Relaxed surfaces of Cd2BeMgS4 (I-4)

Miller indices refer to the conventional cell with roughly a = 5.6 Å, c = 10.8 Å. A slab's termination, or an adsorbate's site, needn't be the most stable one. Unless it was free, the lattice is the bulk crystal's, which may come from another functional.

A (110) slab (3 Be, 6 Cd, 3 Mg and 12 S atoms), relaxed in r2SCAN+rVV10 with the first 8 atoms held:
24
Lattice="6.7395 0 0 -2.1418 6.3901 0 0 0 24.5315" pbc="T T F"
S 0.277 2.534 11.126
Cd 0 0 11.187
Be 2.299 3.195 11.187
S 2.283 5.322 11.247
S 3.282 2.413 12.904
Mg 3.37 0 13.155
Cd -1.071 3.195 13.155
S -1.088 5.706 13.405
S 2.59 5.748 7.071
S -0.055 2.137 7.178
Cd 2.036 3.393 7.616
Be 6.481 0.184 7.699
S -1.124 5.596 8.97
Mg -1.054 3.158 9.14
Cd 1.286 6.384 9.133
S 3.393 2.481 9.524
S 2.574 5.715 15.061
S -0.009 2.135 15.199
Cd 2.323 3.183 15.161
Be -2.129 6.371 15.186
Cd 3.104 0.237 16.72
Mg 5.392 3.336 16.785
S -1.278 5.689 16.965
S 3.268 2.563 17.427

A (110) slab (6 Be, 12 Cd, 6 Mg and 24 S atoms), relaxed in r2SCAN+rVV10:
48
Lattice="7.8723 0 0 0 10.9413 0 0 0 26.1884" pbc="T T F"
S 7.798 4.574 7.136
S 4.313 10.107 7.126
Cd 2.981 8.366 7.818
Mg 7.853 2.502 8.012
S 1.902 1.236 8.88
Be 7.615 5.436 8.876
S 6.112 6.887 8.881
Be 4.33 10.859 8.944
S 5.875 1.35 9.138
S 1.844 6.748 9.164
Cd 4.1 5.632 9.422
Cd 0.002 10.913 9.789
S 7.77 4.282 10.807
S 3.918 9.774 10.795
Cd 1.845 2.645 10.972
Cd 5.817 8.068 11.03
Mg 5.948 2.707 11.157
Mg 2.106 8.137 11.154
S 3.932 4.05 11.315
S 0.061 9.362 11.627
S 6.225 1.171 13.05
Be 3.904 5.334 13.01
S 1.689 1.185 13.099
Cd 7.852 5.467 13.079
S 5.584 6.642 13.138
S 2.247 6.656 13.089
Cd 3.956 10.938 13.109
Be 0.032 10.804 13.179
S 3.875 3.892 14.562
S 0.004 9.521 14.874
Mg 1.831 2.667 15.034
Mg 5.861 8.178 15.031
Cd 5.991 2.598 15.158
Cd 2.091 8.115 15.216
S 0.018 4.304 15.394
S 4.039 9.752 15.381
Cd 3.935 5.442 16.4
Cd 7.709 0.161 16.767
S 2.092 1.278 17.024
S 5.933 6.82 17.05
Be 7.479 5.389 17.245
S 5.697 1.416 17.307
S 2.034 6.707 17.309
Be 4.193 10.906 17.312
Mg 3.955 7.972 18.176
Cd 0.955 2.895 18.37
S 7.495 4.637 19.063
S 4.01 10.045 19.052

A (102) slab (6 Be, 12 Cd, 6 Mg and 24 S atoms), relaxed in r2SCAN+rVV10 with the first 16 atoms held:
48
Lattice="5.5665 0 0 0 15.6095 0 0 0 24.5442" pbc="T T F"
S 4.04 13.668 11.092
S 4.395 2.059 11.313
Be 0 3.835 11.327
Cd 0 7.737 11.327
Cd 0 11.639 11.327
Mg 0 15.542 11.327
S 4.309 5.55 11.4
S 3.955 9.671 11.502
S 1.257 3.878 13.043
Cd 2.783 1.849 13.278
Mg 2.783 5.752 13.278
S 1.612 7.878 13.264
Be 2.783 9.654 13.278
Cd 2.783 13.557 13.278
S 1.526 11.369 13.351
S 1.172 15.491 13.452
S 4.116 2.048 7.093
S 4.288 6.089 7.291
S 4.238 9.475 7.397
S 3.788 13.617 7.474
Mg 5.298 3.997 7.718
Cd 5.226 11.67 7.842
Cd 5.226 15.583 7.814
Be 5.204 7.783 7.894
S 1.251 7.84 9.153
Cd 2.855 1.934 9.275
Cd 2.814 5.832 9.32
Mg 2.789 9.713 9.316
Be 2.791 13.624 9.31
S 1.615 11.843 9.369
S 1.549 15.367 9.441
S 1.229 3.856 9.572
S 4.096 9.682 14.973
S 4.417 13.693 15.223
S 4.306 1.59 15.29
Cd 0.041 3.756 15.303
Cd 0.023 7.646 15.287
Mg 0.04 11.562 15.311
Be 0.019 15.491 15.293
S 3.964 5.687 15.384
Be 2.423 5.665 16.732
Mg 2.506 1.806 16.845
Cd 2.443 9.466 16.816
Cd 2.447 13.542 16.758
S 1.073 15.554 17.095
S 1.57 3.932 17.287
S 1.435 7.308 17.363
S 1.238 11.509 17.418

A (103) slab (8 Be, 16 Cd, 8 Mg and 32 S atoms), relaxed in r2SCAN+rVV10 with the first 22 atoms held:
64
Lattice="10.3631 0 0 2.9901 10.724 0 0 0 26.5825" pbc="T T F"
S 1.527 0.79 11.405
S 3.022 6.152 11.405
Be 4.383 4.557 11.766
Be 5.878 9.919 11.766
S 6.327 5.32 12.173
S 7.822 10.682 12.173
Cd 8.069 3.529 12.529
Cd 9.564 8.891 12.529
S 10.297 4.581 13.078
S 11.792 9.943 13.078
Cd 1.393 2.501 13.291
Cd 2.888 7.863 13.291
S 3.764 3.424 13.457
S 5.259 8.786 13.457
Mg 5.079 1.473 14.054
Mg 6.574 6.835 14.054
S 7.405 2.041 14.456
S 8.9 7.403 14.456
Be 8.766 0.445 14.817
Be 10.261 5.807 14.817
S 0.347 1.208 15.224
S 1.842 6.57 15.224
S 2.331 0.632 7.226
S 4.039 6.838 7.195
Cd 3.949 9.355 7.285
Mg 5.194 4.976 8.254
S 7.565 5.036 8.267
Mg 6.904 9.984 8.347
S 9.192 10.429 8.287
S 10.77 4.091 8.986
Be 8.809 3.707 9.149
S 12.344 9.5 9.07
Be 10.352 9.061 9.163
Cd 1.967 2.172 9.279
Cd 3.574 7.568 9.549
S 4.279 3.389 9.899
S 5.899 8.657 10.077
Cd 5.81 1.371 10.197
Cd 7.418 6.621 10.213
S 8.212 2.19 10.409
S 9.802 7.535 10.409
Mg 11.09 5.482 10.913
Mg 9.584 0.25 10.996
Cd 5.056 10.165 15.58
Cd 3.488 4.7 15.672
S 4.326 0.474 16.118
S 5.779 5.848 16.114
Cd 7.338 3.839 16.374
Cd 8.779 9.13 16.376
S 11.183 9.971 16.478
S 9.736 4.676 16.631
Mg 2.254 7.963 17.055
Mg 11.011 2.552 17.282
Be 4.43 2.071 17.411
Be 6.048 7.372 17.449
S 2.893 3.314 17.638
S 4.507 8.716 17.568
Cd 7.893 1.099 18.157
S 6.116 2.704 18.312
Cd 9.792 6.607 18.284
S 7.729 7.966 18.374
S 10.068 1.417 19.304
S 11.908 7.478 19.299
Cd 13.029 9.719 19.296

A (001) slab (6 Be, 12 Cd, 6 Mg and 24 S atoms), relaxed in r2SCAN+rVV10 with the first 20 atoms held:
48
Lattice="7.8723 0 0 0 7.8723 0 0 0 30.7919" pbc="T T F"
Mg 1.968 1.968 12.661
Cd 5.904 1.968 12.661
Cd 1.968 5.904 12.661
Mg 5.904 5.904 12.661
S 3.876 1.717 14.141
S 0.06 2.219 14.141
S 7.812 5.653 14.141
S 3.997 6.155 14.141
Cd 0 0 15.396
Be 3.936 0 15.396
Be 0 3.936 15.396
Cd 3.936 3.936 15.396
S 5.653 0.06 16.651
S 6.155 3.876 16.651
S 1.717 3.997 16.651
S 2.219 7.812 16.651
Cd 1.968 1.968 18.131
Mg 5.904 1.968 18.131
Mg 1.968 5.904 18.131
Cd 5.904 5.904 18.131
Cd 5.904 5.908 8.433
S 0.13 1.619 8.543
S 3.806 2.317 8.535
S 3.598 5.615 8.549
S 0.339 6.193 8.554
Cd 3.34 0.068 9.472
Mg 5.902 1.967 9.48
Cd 0.582 3.869 9.487
Be 3.854 3.94 9.875
Be 0.079 7.867 9.883
S 5.792 3.979 11.028
S 6.017 7.829 11.029
S 1.615 0.055 11.289
S 2.325 3.88 11.288
S 7.823 1.625 19.61
S 4.022 2.259 19.639
S 0.048 5.919 19.628
S 3.853 5.915 19.664
Be 3.574 4.082 20.414
Be 0.176 7.711 20.589
Cd 0.176 3.612 21.228
S 2.5 3.939 22.143
Cd 4.51 2.122 22.332
Cd 2.656 6.476 22.298
S 0.46 7.709 22.541
S 6.154 3.99 22.725
Mg 6.315 6.37 22.769
S 4.471 7.772 23.347
